Relaxed structures from a DFT study of an interstitial O2 molecule in amorphous In-Ga oxide (In:Ga = 3:1)

They can include metastable forms and reference structures, such as a clean host or a free molecule. Learned potentials proposed many of the starting structures, and made any amorphous part.

A periodic cell (Ga18In54O110, net moment 2 μB), relaxed in r2SCAN:
182
Lattice="13.3577 0 0 0 13.3577 0 0 0 13.3577" pbc="T T T"
O 8.749 2.21 0.085
In 8.357 6.764 0.065
Ga 11.69 10.357 0.062
O 2.166 13.324 0.066
In 0.963 8.702 0.198
In 13.282 4.638 0.256
O 0.147 10.584 0.365
O 11.603 5.911 0.537
O 11.755 8.534 0.47
O 8.352 8.787 0.522
O 2.78 10.062 0.704
O 6.439 6.124 0.77
O 11.729 3.097 0.896
Ga 11.499 13.19 0.893
O 10.664 11.521 1.012
O 3.559 2.452 1.057
In 10.092 4.422 1.063
Ga 4.352 9.193 1.283
O 13.208 0.039 1.443
In 1.348 1.641 1.386
In 1.383 11.87 1.473
O 6.54 3.049 1.578
In 6.514 11.915 1.631
O 1.358 4.494 1.722
O 4.879 13.146 1.735
In 2.694 6.099 1.897
O 1.146 7.603 1.87
O 9.398 6.262 2.007
In 8.219 1.883 2.062
O 10.403 0.58 2.219
O 4.173 7.608 2.172
O 5.482 10.227 2.232
Ga 4.853 3.062 2.279
In 11.459 7.181 2.254
Ga 8.433 9.056 2.273
O 7.77 13.327 2.564
O 9.497 3.359 2.822
O 4.377 4.795 2.775
In 5.863 6.419 2.825
O 8.044 10.754 2.808
O 2.228 0.255 2.884
In 11.457 2.267 2.881
In 9.7 12.069 2.982
O 0.165 2.304 3.159
O 9.921 8.511 3.233
O 0.915 10.743 3.27
O 12.065 5.372 3.399
O 7.181 8.099 3.375
In 1.106 8.643 3.59
In 4.2 0.194 3.655
In 0.571 4.327 3.696
O 4.935 2.137 3.908
O 11.194 10.974 3.867
O 1.932 5.96 4.006
O 12.494 8.038 4.013
In 8.817 6.834 4.121
O 7.427 5.315 4.238
In 6.346 10.107 4.159
Ga 7.323 0.066 4.417
Ga 12.92 11.374 4.361
O 5.817 12.363 4.445
O 7.565 1.91 4.521
O 12.896 13.159 4.544
In 1.278 0.996 4.625
O 2.111 3.114 4.81
In 3.47 4.81 4.773
O 10.775 2.217 4.853
O 4.881 6.563 4.867
O 4.422 9.884 4.894
O 8.818 12.548 4.942
In 9.043 3.462 4.998
In 10.96 9.244 5.031
In 12.223 6.269 5.325
O 2.023 8.608 5.337
Ga 6.082 2.583 5.533
O 10.361 7.24 5.601
O 3.132 13.287 5.573
O 7.597 10.087 5.826
In 3.949 8.084 5.905
O 12.798 10.306 5.932
In 11.693 0.761 5.956
O 4.915 3.971 6.004
O 13.076 4.467 5.965
O 10.223 4.732 6.248
In 6.347 5.634 6.156
In 3.956 11.357 6.176
Ga 8.925 11.432 6.41
O 0.393 1.407 6.515
O 7.47 3.752 6.529
O 7.77 7.136 6.554
O 5.773 1.177 6.685
In 1.348 3.275 6.8
O 10.116 10.049 6.762
O 10.587 12.648 6.918
O 2.423 5.123 7.031
In 0.97 9.296 6.985
O 13.284 7.269 7.055
Ga 7.215 8.853 7.138
O 5.372 8.89 7.309
O 2.321 10.84 7.388
In 3.804 0.785 7.462
In 11.647 3.845 7.504
In 9.483 6.295 7.451
O 11.194 1.851 7.74
Ga 1.549 6.538 7.724
O 5.059 12.284 7.654
O 5.008 6.188 7.794
O 2.694 7.973 7.764
O 3.003 2.579 7.923
In 11.659 11.043 7.864
O 7.971 12.055 7.938
Ga 6.719 0.142 7.983
In 4.166 4.314 8.078
O 13.296 12.432 8.112
O 8.16 1.36 8.169
O 0.119 3.18 8.532
In 9.827 0.303 8.639
In 7.733 3.3 8.714
Ga 1.543 11.809 8.735
In 13.056 1.073 8.768
O 10.296 7.65 8.752
O 7.904 9.105 8.796
O 13.058 9.619 8.796
O 5.662 3.274 9.002
O 9.115 4.809 9.001
In 4.48 8.029 8.995
O 11.827 5.277 9.115
In 12.327 7.449 9.099
O 2.829 13.114 9.124
O 6.984 6.409 9.374
O 10.129 11.505 9.431
O 0.943 6.498 9.488
Ga 8.361 10.769 9.531
O 5.908 0.353 9.71
In 4.752 11.8 9.68
O 11.458 0.329 9.899
O 4.08 9.863 9.943
In 0.372 4.474 10.077
O 6.656 5.52 10.127
In 9.032 8.009 10.373
O 6.708 11.163 10.407
O 1.254 11.366 10.533
O 0.524 1.299 10.683
O 4.133 6.979 10.726
Ga 13.332 9.982 10.737
In 5.429 2.234 10.764
In 10.377 4.763 10.752
O 7.654 2.726 10.9
O 2.256 4.583 10.89
O 10.524 2.706 10.999
O 12.378 8.356 11.008
O 9.013 0.015 11.09
Ga 10.846 12.435 11.084
In 2.111 0.093 11.235
O 8.888 9.882 11.185
In 2.147 6.685 11.36
In 7.02 12.9 11.545
O 3.52 1.753 11.58
O 10.254 6.724 11.604
O 1.686 8.879 11.594
O 11.845 10.946 11.637
Ga 9.125 1.788 11.687
O 12.43 4.286 11.665
O 7.283 7.523 11.694
O 3.955 12.18 11.676
In 3.384 10.127 11.895
In 12.39 2.085 11.989
O 5.228 4.094 12.109
In 7.091 9.62 12.291
Ga 11.901 7.211 12.445
O 11.292 0.364 12.534
O 6.094 1.115 12.528
In 5.219 6.544 12.463
In 3.076 3.649 12.583
O 0.414 6.635 12.649
O 8.797 4.813 12.796
O 5.029 8.938 12.875
O 0.942 2.772 13.038
In 7.064 3.554 12.954
O 7.054 11.538 13.103
O 3.251 5.886 13.181
In 4.219 0.566 13.318

A periodic cell (Ga18In54O110, net moment 2 μB), relaxed in HSE06:
182
Lattice="13.3577 0 0 0 13.3577 0 0 0 13.3577" pbc="T T T"
Ga 11.676 10.327 0.044
O 8.72 2.286 0.134
In 0.987 8.658 0.122
O 2.204 13.289 0.054
In 8.309 6.786 0.15
O 0.153 10.525 0.221
In 13.253 4.614 0.251
O 11.583 5.902 0.546
O 11.703 8.514 0.461
O 8.374 8.802 0.562
O 2.813 10.128 0.716
O 6.393 6.172 0.795
O 11.696 3.134 0.942
Ga 11.55 13.158 0.904
O 10.695 11.505 1.01
O 3.547 2.458 1.064
In 10.063 4.425 1.084
Ga 4.349 9.239 1.32
In 1.341 1.566 1.379
In 1.407 11.774 1.383
O 13.268 13.294 1.437
O 6.491 3.103 1.575
In 6.531 11.944 1.631
O 1.345 4.538 1.688
O 4.916 13.183 1.739
O 1.192 7.645 1.835
In 2.69 6.116 1.892
In 8.138 1.958 2.091
O 9.389 6.256 2.052
O 10.489 0.55 2.235
O 4.166 7.636 2.174
Ga 4.815 3.096 2.297
In 11.427 7.163 2.253
Ga 8.419 9.094 2.31
O 5.475 10.281 2.258
O 7.805 0.013 2.531
O 4.339 4.821 2.799
O 8.047 10.8 2.804
O 2.262 0.287 2.898
In 11.443 2.278 2.88
O 9.47 3.36 2.871
In 5.828 6.454 2.865
In 9.721 12.085 2.969
O 0.159 2.295 3.134
O 9.899 8.507 3.25
O 0.885 10.71 3.197
O 12.083 5.366 3.407
O 7.159 8.154 3.387
In 0.581 4.322 3.645
In 1.088 8.63 3.567
In 4.214 0.208 3.654
O 11.193 10.966 3.842
O 4.947 2.142 3.903
O 1.9 5.969 3.992
O 12.483 8.023 3.99
In 8.778 6.852 4.136
O 7.307 5.426 4.205
In 6.321 10.157 4.173
Ga 12.922 11.364 4.305
Ga 7.345 0.07 4.379
O 5.838 12.394 4.409
O 7.564 1.906 4.529
In 1.289 1.015 4.604
O 12.946 13.134 4.562
O 2.089 3.148 4.8
In 3.436 4.849 4.793
O 10.804 2.184 4.853
O 4.815 6.591 4.903
O 4.414 9.937 4.94
O 8.816 12.537 4.917
In 10.959 9.237 5.003
In 9.085 3.379 5.06
In 12.234 6.265 5.309
O 2.002 8.649 5.314
Ga 6.074 2.585 5.533
O 10.367 7.216 5.585
O 3.136 13.299 5.578
O 7.564 10.073 5.824
In 11.754 0.755 5.947
In 3.921 8.134 5.902
O 12.784 10.303 5.89
O 4.909 3.98 5.978
O 13.08 4.493 5.999
In 6.32 5.652 6.148
In 3.855 11.379 6.197
O 10.22 4.699 6.267
Ga 8.872 11.421 6.376
O 0.419 1.414 6.495
O 7.469 3.756 6.497
O 7.784 7.113 6.564
O 5.763 1.187 6.703
O 10.096 10.071 6.703
In 1.353 3.276 6.794
O 10.588 12.679 6.875
O 2.43 5.112 7.042
In 0.918 9.279 6.958
O 13.296 7.276 7.07
Ga 7.216 8.829 7.139
O 5.384 8.814 7.311
In 9.496 6.276 7.444
O 2.244 10.82 7.394
In 3.797 0.772 7.48
In 11.682 3.846 7.496
O 5.005 12.28 7.649
O 11.228 1.858 7.714
Ga 1.558 6.53 7.726
O 2.701 7.963 7.744
O 5.048 6.125 7.832
In 11.618 11.067 7.785
O 3.013 2.57 7.898
O 7.94 12.069 7.891
Ga 6.718 0.163 7.986
In 4.198 4.273 8.053
O 13.248 12.442 8.14
O 8.167 1.372 8.198
O 0.145 3.159 8.543
In 9.846 0.321 8.578
In 7.725 3.305 8.724
O 12.922 9.638 8.742
Ga 1.492 11.794 8.75
In 13.045 1.073 8.786
O 10.317 7.611 8.756
O 7.949 9.106 8.773
O 5.673 3.241 9.011
O 9.124 4.789 8.993
In 4.48 7.974 8.99
O 11.857 5.262 9.099
In 12.344 7.441 9.127
O 2.782 13.087 9.121
O 7.023 6.414 9.443
O 10.093 11.579 9.396
O 0.962 6.473 9.489
Ga 8.374 10.769 9.51
O 5.902 0.336 9.702
In 4.777 11.764 9.662
O 11.403 0.405 9.914
O 4.165 9.82 9.937
In 0.398 4.468 10.069
O 6.695 5.53 10.166
In 9.062 8.002 10.377
O 6.743 11.17 10.394
O 1.184 11.262 10.513
Ga 13.087 10.12 10.641
O 0.524 1.225 10.688
In 10.432 4.753 10.706
O 4.215 6.9 10.714
In 5.444 2.218 10.785
O 7.647 2.744 10.926
O 2.246 4.539 10.94
O 12.486 8.399 11.029
O 10.509 2.735 11.087
Ga 10.774 12.526 11.106
O 9.002 0.043 11.21
In 2.152 0.086 11.228
O 8.918 9.876 11.157
In 2.213 6.61 11.378
O 10.355 6.7 11.51
In 7.016 12.879 11.547
O 3.525 1.729 11.594
O 12.467 4.245 11.643
O 11.705 10.987 11.623
O 3.937 12.135 11.62
Ga 9.093 1.831 11.741
O 7.342 7.553 11.728
O 1.996 8.67 11.715
In 3.468 10.087 11.889
In 12.412 2.069 11.972
O 5.217 3.996 12.109
In 7.166 9.627 12.31
O 6.088 1.063 12.521
In 5.2 6.691 12.523
Ga 11.919 7.198 12.451
O 11.342 0.376 12.564
In 3.107 3.633 12.607
O 0.394 6.599 12.628
O 8.761 4.879 12.857
O 5.081 8.945 12.926
In 7.05 3.62 12.963
O 0.898 2.719 13.076
O 7.03 11.522 13.105
O 3.295 5.862 13.2
In 4.226 0.587 13.339

A periodic cell (Ga18In54O110, charge -1, net moment 1 μB), relaxed in r2SCAN:
182
Lattice="13.3577 0 0 0 13.3577 0 0 0 13.3577" pbc="T T T"
Ga 11.653 10.34 0.024
O 2.18 13.306 0.039
O 8.736 2.271 0.101
In 8.32 6.77 0.072
In 0.972 8.683 0.108
In 13.273 4.646 0.237
O 0.13 10.562 0.2
O 11.691 8.527 0.444
O 11.581 5.912 0.512
O 8.334 8.795 0.49
O 6.417 6.058 0.743
O 2.767 10.099 0.703
O 11.725 3.112 0.883
Ga 11.513 13.174 0.88
O 3.543 2.457 1.036
In 10.074 4.424 1.032
O 10.661 11.515 0.99
Ga 4.338 9.212 1.258
In 1.338 1.605 1.371
In 1.387 11.8 1.388
O 13.231 13.339 1.415
O 6.488 3.072 1.547
In 6.515 11.939 1.573
O 1.351 4.513 1.698
O 4.894 13.183 1.714
O 1.141 7.599 1.794
In 2.696 6.108 1.855
O 9.364 6.265 2
In 8.162 1.93 2.061
O 4.166 7.624 2.148
O 10.427 0.582 2.193
In 11.391 7.168 2.236
Ga 8.399 9.078 2.241
O 5.446 10.281 2.196
Ga 4.812 3.085 2.271
O 7.761 0 2.525
O 9.47 3.379 2.8
O 4.327 4.808 2.775
In 5.843 6.409 2.798
O 8.024 10.786 2.752
O 2.228 0.27 2.874
In 11.438 2.293 2.855
In 9.681 12.095 2.947
O 0.153 2.305 3.128
O 9.869 8.527 3.216
O 0.846 10.701 3.173
O 7.122 8.141 3.322
O 12.037 5.334 3.378
In 1.054 8.591 3.537
In 4.19 0.209 3.633
In 0.554 4.346 3.66
O 11.169 10.99 3.827
O 4.906 2.158 3.892
O 1.893 6.005 3.98
O 12.448 8.002 3.971
In 6.304 10.157 4.106
O 7.338 5.359 4.17
In 8.732 6.9 4.166
Ga 12.904 11.381 4.292
Ga 7.303 0.099 4.38
O 5.806 12.397 4.411
O 7.537 1.945 4.485
O 12.909 13.161 4.52
In 1.277 1.024 4.61
O 10.737 2.202 4.81
O 2.053 3.166 4.812
In 3.419 4.85 4.79
O 4.381 9.955 4.847
O 4.821 6.583 4.861
O 8.801 12.586 4.894
In 9.037 3.479 4.969
In 10.946 9.259 4.991
In 12.124 6.217 5.322
O 1.989 8.704 5.269
Ga 6.059 2.617 5.515
O 10.34 7.297 5.592
O 3.107 13.321 5.558
O 7.572 10.132 5.744
In 3.903 8.148 5.825
In 11.705 0.785 5.917
O 12.766 10.326 5.878
O 4.883 3.987 5.993
O 12.99 4.475 6.043
O 10.224 4.809 6.117
In 6.306 5.663 6.137
In 3.883 11.39 6.155
O 7.77 7.188 6.346
Ga 8.886 11.465 6.356
O 0.394 1.406 6.503
O 7.463 3.799 6.493
O 5.749 1.186 6.637
O 10.07 10.079 6.706
In 1.262 3.312 6.813
In 0.918 9.299 6.938
O 10.562 12.675 6.857
O 2.417 5.135 7.017
O 13.287 7.303 7.036
Ga 7.208 8.874 7.034
O 5.372 8.859 7.22
In 9.409 6.286 7.414
O 2.261 10.843 7.366
In 3.78 0.82 7.455
In 11.475 3.886 7.616
O 5.011 12.309 7.612
O 11.179 1.843 7.684
Ga 1.552 6.567 7.698
O 2.722 7.983 7.687
In 11.602 11.071 7.795
O 2.942 2.596 7.904
O 5.097 6.136 7.854
O 7.934 12.096 7.872
Ga 6.7 0.184 7.952
In 4.155 4.308 8.095
O 13.247 12.439 8.115
O 8.122 1.405 8.168
In 9.797 0.338 8.566
O 0.041 3.175 8.557
In 7.716 3.372 8.712
O 10.293 7.615 8.699
O 7.898 9.142 8.676
O 12.952 9.659 8.746
Ga 1.497 11.809 8.721
In 13.023 1.083 8.755
O 9.556 4.412 8.764
O 5.619 3.158 8.936
In 4.531 7.981 8.933
O 7.765 6.401 9.087
In 12.326 7.486 9.097
O 2.793 13.1 9.104
O 11.941 5.363 9.167
O 10.071 11.557 9.392
O 1.001 6.549 9.47
Ga 8.351 10.751 9.48
In 4.754 11.776 9.623
O 5.893 0.332 9.686
O 7.202 5.389 9.714
O 11.395 0.38 9.875
O 4.132 9.826 9.882
In 0.407 4.518 10.046
In 8.911 7.915 10.276
O 6.71 11.154 10.363
O 1.202 11.306 10.508
O 4.191 6.907 10.647
O 0.51 1.231 10.676
In 5.441 2.226 10.748
In 10.464 4.754 10.726
Ga 13.13 10.117 10.656
O 2.3 4.555 10.832
O 7.643 2.753 10.903
O 12.457 8.416 11.02
O 8.985 0.045 11.137
O 10.53 2.717 11.079
O 8.846 9.79 11.105
Ga 10.764 12.512 11.072
In 2.127 0.077 11.212
In 2.209 6.656 11.333
O 10.297 6.723 11.503
In 6.995 12.883 11.507
O 3.523 1.749 11.565
O 12.479 4.25 11.642
O 1.909 8.736 11.641
O 11.702 10.986 11.6
O 3.949 12.158 11.618
Ga 9.097 1.823 11.702
O 7.21 7.462 11.693
In 3.449 10.094 11.853
In 12.411 2.078 11.979
O 5.236 4.1 12.051
In 7.074 9.594 12.248
In 5.282 6.426 12.337
Ga 11.891 7.218 12.416
O 11.306 0.371 12.532
O 6.093 1.099 12.507
In 3.061 3.64 12.564
O 0.39 6.607 12.588
O 8.801 4.853 12.763
In 7.063 3.616 12.942
O 5.045 8.984 12.866
O 0.95 2.756 13.035
O 3.276 5.835 13.149
O 7.074 11.522 13.06
In 4.217 0.586 13.303

A periodic cell (Ga18In54O110, charge -1, net moment 1 μB), relaxed in HSE06:
182
Lattice="13.3577 0 0 0 13.3577 0 0 0 13.3577" pbc="T T T"
Ga 11.636 10.317 -0.001
O 2.212 13.281 0.033
O 8.696 2.242 0.118
In 0.98 8.657 0.066
O 0.118 10.511 0.149
In 13.247 4.636 0.225
In 8.253 6.766 0.152
O 11.639 8.515 0.428
O 11.577 5.917 0.529
O 8.328 8.786 0.523
O 2.776 10.119 0.68
O 6.351 6.134 0.786
O 11.699 3.151 0.928
Ga 11.548 13.144 0.878
O 3.547 2.476 1.034
O 10.676 11.502 0.978
In 10.068 4.45 1.086
Ga 4.344 9.247 1.262
In 1.389 11.734 1.323
In 1.331 1.545 1.365
O 13.272 13.268 1.407
O 6.464 3.096 1.54
O 1.354 4.559 1.641
In 6.527 11.959 1.569
O 4.926 13.219 1.714
In 2.699 6.138 1.842
O 1.173 7.64 1.779
In 8.116 1.972 2.076
O 9.373 6.273 2.053
O 10.499 0.548 2.206
In 11.377 7.178 2.236
O 4.143 7.67 2.164
O 5.429 10.328 2.217
Ga 4.798 3.122 2.281
Ga 8.387 9.104 2.269
O 7.792 0.026 2.501
O 8.025 10.819 2.744
O 9.454 3.366 2.838
O 4.301 4.835 2.787
In 5.801 6.463 2.831
O 2.263 0.328 2.892
In 11.432 2.286 2.857
In 9.703 12.093 2.935
O 0.152 2.304 3.099
O 0.85 10.691 3.142
O 9.855 8.537 3.231
O 7.109 8.188 3.343
O 12.066 5.327 3.387
In 1.049 8.593 3.529
In 4.211 0.231 3.63
In 0.577 4.346 3.58
O 11.184 10.981 3.803
O 4.921 2.172 3.885
O 12.447 7.994 3.949
O 1.873 6.006 3.952
In 6.287 10.197 4.118
O 7.263 5.442 4.154
In 8.712 6.915 4.173
Ga 7.334 0.094 4.349
Ga 12.915 11.378 4.261
O 5.824 12.426 4.387
O 7.541 1.933 4.503
O 12.949 13.147 4.538
In 1.283 1.049 4.596
O 10.764 2.174 4.812
O 2.018 3.208 4.801
In 3.392 4.882 4.796
O 4.774 6.607 4.885
O 4.385 9.992 4.901
O 8.812 12.568 4.872
In 9.069 3.411 5.017
In 10.955 9.255 4.972
In 12.13 6.203 5.308
O 1.979 8.708 5.261
Ga 6.056 2.617 5.517
O 10.354 7.28 5.572
O 3.116 13.336 5.555
O 7.549 10.128 5.749
In 3.894 8.182 5.838
O 12.764 10.32 5.85
In 11.748 0.775 5.92
O 4.883 4.003 5.959
O 12.969 4.515 6.132
O 10.204 4.789 6.125
In 6.295 5.679 6.118
In 3.815 11.415 6.171
Ga 8.86 11.456 6.338
O 7.785 7.174 6.36
O 0.41 1.423 6.479
O 7.458 3.799 6.472
O 5.733 1.208 6.666
O 10.072 10.095 6.664
In 1.253 3.323 6.808
O 10.571 12.687 6.837
In 0.893 9.293 6.92
O 2.418 5.135 7.017
Ga 7.214 8.862 7.039
O 13.3 7.317 7.053
O 5.388 8.803 7.232
In 9.421 6.279 7.404
O 2.209 10.84 7.365
In 3.768 0.815 7.461
In 11.486 3.882 7.614
O 4.974 12.309 7.614
O 11.2 1.844 7.671
Ga 1.559 6.568 7.699
O 2.731 7.979 7.683
In 11.585 11.077 7.76
O 7.927 12.121 7.838
O 2.956 2.606 7.866
O 5.117 6.103 7.857
Ga 6.7 0.202 7.956
In 4.186 4.283 8.045
O 13.213 12.455 8.117
O 8.13 1.412 8.189
In 9.802 0.334 8.525
O 0.064 3.148 8.573
In 7.72 3.371 8.719
O 10.299 7.571 8.713
O 7.936 9.138 8.664
O 12.893 9.665 8.72
Ga 1.461 11.815 8.721
In 13.008 1.081 8.775
O 9.566 4.392 8.765
In 4.53 7.945 8.931
O 5.633 3.173 8.96
O 7.788 6.382 9.106
In 12.332 7.474 9.099
O 2.753 13.107 9.085
O 11.967 5.346 9.157
O 10.054 11.578 9.377
O 1.018 6.524 9.47
Ga 8.364 10.735 9.485
In 4.779 11.751 9.61
O 5.888 0.328 9.681
O 7.225 5.39 9.718
O 11.352 0.419 9.877
O 4.182 9.801 9.873
In 0.428 4.508 10.032
In 8.92 7.885 10.292
O 6.737 11.173 10.347
O 1.16 11.274 10.483
O 4.211 6.882 10.649
Ga 13.06 10.14 10.617
O 0.506 1.176 10.683
In 5.44 2.217 10.746
In 10.52 4.736 10.687
O 7.648 2.746 10.913
O 2.274 4.54 10.892
O 12.475 8.418 11.011
O 8.836 9.756 11.103
Ga 10.75 12.541 11.076
O 8.987 0.04 11.204
In 2.157 0.075 11.2
O 10.532 2.737 11.157
In 2.229 6.627 11.339
O 10.329 6.671 11.469
In 7 12.876 11.509
O 3.527 1.756 11.577
O 12.515 4.225 11.627
O 11.656 10.989 11.584
O 3.926 12.132 11.562
Ga 9.095 1.824 11.725
O 7.222 7.446 11.727
O 1.998 8.679 11.667
In 3.489 10.071 11.833
In 12.433 2.063 11.971
O 5.249 4.093 12.068
In 5.288 6.388 12.333
In 7.096 9.579 12.276
Ga 11.882 7.209 12.414
O 11.356 0.364 12.539
O 6.074 1.079 12.484
In 3.062 3.639 12.594
O 0.374 6.611 12.58
In 7.066 3.586 12.935
O 8.75 4.866 12.882
O 5.07 9.034 12.883
O 0.913 2.714 13.069
O 7.05 11.515 13.057
O 3.294 5.829 13.152
In 4.218 0.616 13.324

A periodic cell (Ga18In54O110, charge -2), relaxed in r2SCAN:
182
Lattice="13.3577 0 0 0 13.3577 0 0 0 13.3577" pbc="T T T"
Ga 11.63 10.328 0.011
In 8.275 6.795 0.119
In 0.89 8.663 0.115
O 0.115 10.576 0.141
O 2.191 13.299 0.071
O 8.621 2.351 0.291
In 13.24 4.617 0.27
O 11.724 8.52 0.478
O 8.348 8.826 0.469
O 11.55 5.878 0.562
O 2.745 10.117 0.722
O 6.358 6.095 0.79
Ga 11.578 13.132 0.949
O 11.736 3.121 1.005
In 10.025 4.34 0.999
O 10.666 11.493 1.017
O 3.488 2.471 1.071
Ga 4.31 9.233 1.288
In 1.326 1.585 1.422
In 1.396 11.75 1.392
O 13.286 13.278 1.517
O 6.363 3.167 1.62
In 6.527 11.982 1.575
O 1.312 4.512 1.749
O 1.11 7.592 1.802
O 4.939 13.259 1.756
In 2.649 6.111 1.877
O 9.339 6.245 2.026
In 7.989 2.046 2.231
O 4.106 7.656 2.195
Ga 8.396 9.125 2.218
O 5.407 10.342 2.195
O 10.526 0.546 2.263
Ga 4.696 3.118 2.343
In 11.374 7.126 2.27
O 7.789 0.033 2.534
O 8.011 10.82 2.748
O 4.232 4.844 2.838
In 5.775 6.432 2.839
O 2.267 0.286 2.917
In 11.414 2.31 2.925
O 9.447 3.404 2.898
In 9.683 12.11 2.955
O 0.151 2.28 3.2
O 9.855 8.552 3.188
O 0.841 10.626 3.164
O 7.09 8.188 3.267
O 12.016 5.316 3.443
In 1.057 8.503 3.585
In 4.212 0.206 3.68
In 0.535 4.332 3.713
O 11.175 11.013 3.848
O 4.875 2.177 3.948
O 1.828 6.057 4.033
O 12.43 7.988 3.996
In 8.673 6.903 4.079
In 6.277 10.161 4.093
O 7.236 5.412 4.168
Ga 12.932 11.329 4.293
Ga 7.318 0.072 4.391
O 5.816 12.392 4.436
O 7.515 1.92 4.496
In 1.32 1.027 4.647
O 12.998 13.099 4.574
O 10.751 2.164 4.887
O 2.063 3.201 4.855
In 3.378 4.915 4.871
O 4.787 6.613 4.914
O 4.357 9.96 4.85
O 8.815 12.578 4.91
In 10.926 9.271 4.972
In 9.083 3.449 5.064
O 1.968 8.754 5.315
In 12.124 6.196 5.372
O 10.312 7.29 5.493
Ga 6.04 2.626 5.552
O 3.121 13.292 5.59
O 7.526 10.163 5.739
In 11.755 0.678 5.908
In 3.869 8.168 5.871
O 12.73 10.314 5.903
O 4.878 4.025 6.038
O 12.982 4.437 6.066
In 6.323 5.678 6.185
In 3.867 11.355 6.205
O 10.196 4.837 6.267
O 7.7 7.293 6.262
O 7.453 3.754 6.434
Ga 8.864 11.467 6.382
O 0.509 1.354 6.563
O 5.704 1.2 6.68
O 10.028 10.049 6.709
In 1.268 3.304 6.863
O 10.514 12.65 6.894
Ga 7.121 8.928 7.033
In 0.87 9.301 6.98
O 2.407 5.147 7.064
O 13.251 7.293 7.054
In 9.43 6.556 7.301
O 5.287 8.96 7.262
O 2.214 10.851 7.397
In 3.737 0.818 7.478
O 11.332 1.732 7.62
In 11.442 3.826 7.682
Ga 1.512 6.569 7.727
O 2.67 7.994 7.732
O 4.978 12.308 7.652
In 11.531 11.043 7.845
O 5.07 6.203 7.862
O 7.848 11.992 7.882
Ga 6.67 0.134 7.959
O 2.98 2.627 7.966
O 8.081 1.345 8.12
In 4.185 4.343 8.14
O 13.174 12.412 8.215
O 8.005 5.552 8.539
In 9.842 0.471 8.572
O 0.031 3.188 8.592
In 7.796 3.367 8.711
O 10.298 7.765 8.688
O 7.823 9.06 8.695
In 13.046 1.076 8.795
O 12.91 9.658 8.78
Ga 1.459 11.802 8.764
O 5.712 3.3 9.019
O 9.832 3.5 9.03
In 4.494 8 8.969
O 2.753 13.102 9.126
O 11.811 5.394 9.183
In 12.283 7.487 9.171
O 10.016 11.657 9.432
O 0.946 6.554 9.493
Ga 8.332 10.709 9.474
O 5.881 0.341 9.709
In 4.739 11.777 9.662
O 8.383 5.756 9.948
O 4.11 9.833 9.925
O 11.336 0.562 9.995
In 0.339 4.554 10.063
In 8.873 7.809 10.296
O 6.702 11.146 10.383
O 1.196 11.28 10.548
O 0.522 1.217 10.703
In 10.29 4.713 10.72
O 4.153 6.888 10.658
Ga 13.09 10.137 10.692
In 5.466 2.256 10.775
O 2.256 4.555 10.845
O 7.615 2.764 11.001
O 12.481 8.427 11.085
O 8.824 9.724 11.066
Ga 10.742 12.581 11.123
In 2.138 0.083 11.248
O 8.984 0.08 11.344
In 2.177 6.638 11.362
In 6.986 12.884 11.52
O 3.532 1.757 11.583
O 10.318 6.721 11.564
O 11.634 10.987 11.587
O 3.932 12.154 11.64
O 10.471 2.858 11.683
O 12.496 4.242 11.66
O 7.118 7.48 11.735
O 1.918 8.699 11.698
Ga 9.013 1.859 11.886
In 3.406 10.099 11.888
In 12.404 2.07 11.994
O 5.18 4.117 12.081
In 7.049 9.594 12.228
In 5.221 6.505 12.394
O 6.079 1.083 12.54
Ga 11.869 7.18 12.459
O 11.442 0.301 12.595
In 3.026 3.639 12.569
O 0.362 6.584 12.623
O 8.709 4.898 12.827
O 5.002 8.969 12.899
In 6.98 3.691 13.023
O 0.931 2.727 13.083
O 7.032 11.505 13.063
O 3.239 5.84 13.183
In 4.209 0.616 13.346
